Relaxed surfaces of BeSnP2 (I-42d)

Miller indices refer to the conventional cell with roughly a = 5.4 Å, c = 10.8 Å. A slab's termination, or an adsorbate's site, needn't be the most stable one. Unless it was free, the lattice is the bulk crystal's, which may come from another functional.

A (100) slab (8 Be, 16 P and 8 Sn atoms), relaxed in r2SCAN+rVV10:
32
Lattice="5.3927 0 0 0 10.8432 0 0 0 25.6261" pbc="T T F"
P 2.176 1.84 7.246
P 3.583 3.56 7.453
Sn 3.114 10.658 8.72
Sn 0.16 2.569 8.76
Be 2.999 4.962 8.964
Be 4.832 8.682 9.176
P 3.969 6.791 9.718
P 1.094 9.654 10.04
P 1.571 4.076 10.192
P 4.125 1.338 10.47
Sn 2.582 8.164 11.423
Be 0.042 0.031 11.52
Be 2.761 2.709 11.475
Sn 5.332 5.462 11.452
P 1.412 1.374 12.56
P 3.774 4.056 12.847
P 4.315 9.478 12.779
P 1.285 6.796 13.066
Be 2.655 5.453 14.106
Sn 2.757 0.041 14.174
Sn 0.115 2.743 14.203
Be 5.328 8.131 14.151
P 3.964 6.76 15.156
P 1.125 9.498 15.434
P 1.603 4.232 15.586
P 4.12 1.369 15.908
Be 3.257 3.26 16.45
Be 5.09 10.383 16.662
Sn 4.975 5.237 16.906
Sn 2.536 7.991 16.866
P 4.506 8.982 18.173
P 0.52 7.261 18.38

A (100) slab with CO added as an adsorbate (16 Be, 1 C, 1 O, 32 P and 16 Sn atoms), relaxed in r2SCAN+rVV10 with the first 34 atoms held:
66
Lattice="10.7853 0 0 0 10.8432 0 0 0 25.6261" pbc="T T F"
P 2.176 1.84 5.996
P 7.569 1.84 5.996
P 3.583 3.56 6.203
P 8.976 3.56 6.203
Sn 0.16 2.569 7.51
Sn 5.553 2.569 7.51
Sn 3.114 10.658 7.47
Sn 8.507 10.658 7.47
Be 2.999 4.962 7.714
Be 8.392 4.962 7.714
Be 4.832 8.682 7.926
Be 10.225 8.682 7.926
P 3.969 6.791 8.468
P 9.362 6.791 8.468
P 1.094 9.654 8.79
P 6.486 9.654 8.79
P 1.571 4.076 8.942
P 6.964 4.076 8.942
P 4.125 1.338 9.22
P 9.518 1.338 9.22
Be 2.761 2.709 10.225
Be 8.154 2.709 10.225
Sn 5.332 5.462 10.202
Sn 10.725 5.462 10.202
Sn 2.582 8.164 10.173
Sn 7.974 8.164 10.173
Be 0.042 0.031 10.27
Be 5.434 0.031 10.27
P 1.412 1.374 11.31
P 6.804 1.374 11.31
P 4.315 9.478 11.529
P 9.708 9.478 11.529
P 3.774 4.056 11.597
P 9.166 4.056 11.597
P 1.281 6.799 11.816
P 6.675 6.797 11.815
Be 2.653 5.457 12.847
Sn 2.756 0.042 12.924
Sn 8.149 0.042 12.924
Be 8.038 5.454 12.856
Be 5.333 8.132 12.901
Be 10.717 8.129 12.901
Sn 0.119 2.745 12.959
Sn 5.494 2.731 12.954
P 3.951 6.763 13.899
P 9.347 6.762 13.905
P 1.121 9.5 14.182
P 6.515 9.501 14.185
P 1.62 4.245 14.324
P 6.982 4.221 14.337
P 4.123 1.369 14.645
P 9.512 1.369 14.66
Be 8.649 3.261 15.206
Be 3.133 3.163 15.415
Be 5.078 10.386 15.403
Be 10.479 10.38 15.414
Sn 10.375 5.231 15.633
Sn 4.985 5.263 15.647
Sn 2.53 7.996 15.615
Sn 7.928 7.997 15.618
P 4.496 8.994 16.925
P 9.898 8.98 16.931
C 2.772 3.147 17.091
P 0.519 7.253 17.122
P 5.913 7.28 17.136
O 2.521 3.209 18.194

A (100) slab with CO added as an adsorbate (16 Be, 1 C, 1 O, 32 P and 16 Sn atoms), relaxed in r2SCAN+rVV10 with the first 34 atoms held:
66
Lattice="10.7853 0 0 0 10.8432 0 0 0 25.6261" pbc="T T F"
P 2.176 1.84 5.996
P 7.569 1.84 5.996
P 3.583 3.56 6.203
P 8.976 3.56 6.203
Sn 0.16 2.569 7.51
Sn 5.553 2.569 7.51
Sn 3.114 10.658 7.47
Sn 8.507 10.658 7.47
Be 2.999 4.962 7.714
Be 8.392 4.962 7.714
Be 4.832 8.682 7.926
Be 10.225 8.682 7.926
P 3.969 6.791 8.468
P 9.362 6.791 8.468
P 1.094 9.654 8.79
P 6.486 9.654 8.79
P 1.571 4.076 8.942
P 6.964 4.076 8.942
P 4.125 1.338 9.22
P 9.518 1.338 9.22
Be 2.761 2.709 10.225
Be 8.154 2.709 10.225
Sn 5.332 5.462 10.202
Sn 10.725 5.462 10.202
Sn 2.582 8.164 10.173
Sn 7.974 8.164 10.173
Be 0.042 0.031 10.27
Be 5.434 0.031 10.27
P 1.412 1.374 11.31
P 6.804 1.374 11.31
P 4.315 9.478 11.529
P 9.708 9.478 11.529
P 3.774 4.056 11.597
P 9.166 4.056 11.597
P 1.283 6.8 11.819
P 6.678 6.796 11.815
Sn 2.744 0.025 12.932
Sn 8.149 0.038 12.923
Be 2.652 5.453 12.857
Be 8.045 5.455 12.857
Be 5.332 8.131 12.898
Be 10.713 8.133 12.906
Sn 0.111 2.742 12.954
Sn 5.505 2.739 12.952
P 3.967 6.76 13.899
P 9.355 6.757 13.912
P 1.093 9.497 14.2
P 6.515 9.5 14.183
P 1.6 4.229 14.341
P 6.988 4.236 14.332
P 9.489 1.377 14.639
P 4.115 1.368 14.655
Be 3.265 3.266 15.201
Be 8.646 3.268 15.189
Be 5.087 10.384 15.409
Sn 2.537 7.986 15.602
Sn 7.941 8.005 15.615
Be 10.671 10.557 15.594
Sn 4.978 5.246 15.656
Sn 10.367 5.236 15.661
C 0.953 0.516 16.716
P 4.498 8.986 16.922
P 9.893 8.953 16.983
P 0.532 7.252 17.143
P 5.917 7.271 17.128
O 1.641 0.961 17.495

A (100) slab (16 Be, 32 P and 16 Sn atoms), relaxed in HSE06+D4 with the first 34 atoms held:
64
Lattice="10.7853 0 0 0 10.8432 0 0 0 25.6261" pbc="T T F"
P 2.176 1.84 5.996
P 7.569 1.84 5.996
P 3.583 3.56 6.203
P 8.976 3.56 6.203
Sn 0.16 2.569 7.51
Sn 5.553 2.569 7.51
Sn 3.114 10.658 7.47
Sn 8.507 10.658 7.47
Be 2.999 4.962 7.714
Be 8.392 4.962 7.714
Be 4.832 8.682 7.926
Be 10.225 8.682 7.926
P 3.969 6.791 8.468
P 9.362 6.791 8.468
P 1.094 9.654 8.79
P 6.486 9.654 8.79
P 1.571 4.076 8.942
P 6.964 4.076 8.942
P 4.125 1.338 9.22
P 9.518 1.338 9.22
Be 2.761 2.709 10.225
Be 8.154 2.709 10.225
Sn 5.332 5.462 10.202
Sn 10.725 5.462 10.202
Sn 2.582 8.164 10.173
Sn 7.974 8.164 10.173
Be 0.042 0.031 10.27
Be 5.434 0.031 10.27
P 1.412 1.374 11.31
P 6.804 1.374 11.31
P 4.315 9.478 11.529
P 9.708 9.478 11.529
P 3.774 4.056 11.597
P 9.166 4.056 11.597
P 1.279 6.799 11.795
P 6.672 6.799 11.795
Be 2.644 5.458 12.814
Be 8.037 5.458 12.814
Sn 2.758 0.041 12.897
Sn 8.15 0.041 12.897
Sn 0.114 2.74 12.926
Sn 5.506 2.74 12.926
Be 5.328 8.127 12.869
Be 10.721 8.127 12.869
P 3.95 6.767 13.837
P 9.343 6.767 13.837
P 1.119 9.499 14.128
P 6.512 9.499 14.128
P 1.606 4.235 14.276
P 6.999 4.235 14.276
P 4.118 1.371 14.607
P 9.511 1.371 14.607
Be 3.274 3.279 15.14
Be 8.666 3.279 15.14
Be 5.077 10.372 15.343
Be 10.469 10.372 15.343
Sn 2.525 7.989 15.533
Sn 7.917 7.989 15.533
Sn 4.978 5.246 15.555
Sn 10.371 5.246 15.555
P 4.488 8.963 16.833
P 9.881 8.963 16.833
P 0.516 7.244 17.017
P 5.909 7.244 17.017

A (100) slab with CO added as an adsorbate (16 Be, 1 C, 1 O, 32 P and 16 Sn atoms), relaxed in HSE06+D4 with the first 34 atoms held:
66
Lattice="10.7853 0 0 0 10.8432 0 0 0 25.6261" pbc="T T F"
P 2.176 1.84 5.996
P 7.569 1.84 5.996
P 3.583 3.56 6.203
P 8.976 3.56 6.203
Sn 0.16 2.569 7.51
Sn 5.553 2.569 7.51
Sn 3.114 10.658 7.47
Sn 8.507 10.658 7.47
Be 2.999 4.962 7.714
Be 8.392 4.962 7.714
Be 4.832 8.682 7.926
Be 10.225 8.682 7.926
P 3.969 6.791 8.468
P 9.362 6.791 8.468
P 1.094 9.654 8.79
P 6.486 9.654 8.79
P 1.571 4.076 8.942
P 6.964 4.076 8.942
P 4.125 1.338 9.22
P 9.518 1.338 9.22
Be 2.761 2.709 10.225
Be 8.154 2.709 10.225
Sn 5.332 5.462 10.202
Sn 10.725 5.462 10.202
Sn 2.582 8.164 10.173
Sn 7.974 8.164 10.173
Be 0.042 0.031 10.27
Be 5.434 0.031 10.27
P 1.412 1.374 11.31
P 6.804 1.374 11.31
P 4.315 9.478 11.529
P 9.708 9.478 11.529
P 3.774 4.056 11.597
P 9.166 4.056 11.597
P 1.277 6.802 11.795
P 6.67 6.799 11.795
Be 2.645 5.461 12.803
Be 8.029 5.457 12.813
Sn 2.76 0.044 12.898
Sn 8.152 0.043 12.896
Sn 0.12 2.746 12.932
Sn 5.494 2.731 12.925
Be 5.333 8.13 12.87
Be 10.719 8.128 12.869
P 3.941 6.767 13.831
P 9.337 6.767 13.834
P 1.12 9.5 14.125
P 6.514 9.501 14.129
P 1.629 4.247 14.265
P 6.989 4.223 14.277
P 4.128 1.371 14.595
P 9.515 1.37 14.609
Be 8.67 3.279 15.138
Be 3.169 3.194 15.344
Be 5.069 10.375 15.333
Be 10.469 10.368 15.342
Sn 10.381 5.238 15.532
Sn 4.984 5.262 15.547
Sn 2.524 7.991 15.531
Sn 7.92 7.991 15.535
P 4.488 8.968 16.83
P 9.889 8.957 16.835
C 2.784 3.139 17.021
P 0.521 7.232 17.009
P 5.913 7.253 17.02
O 2.524 3.17 18.116
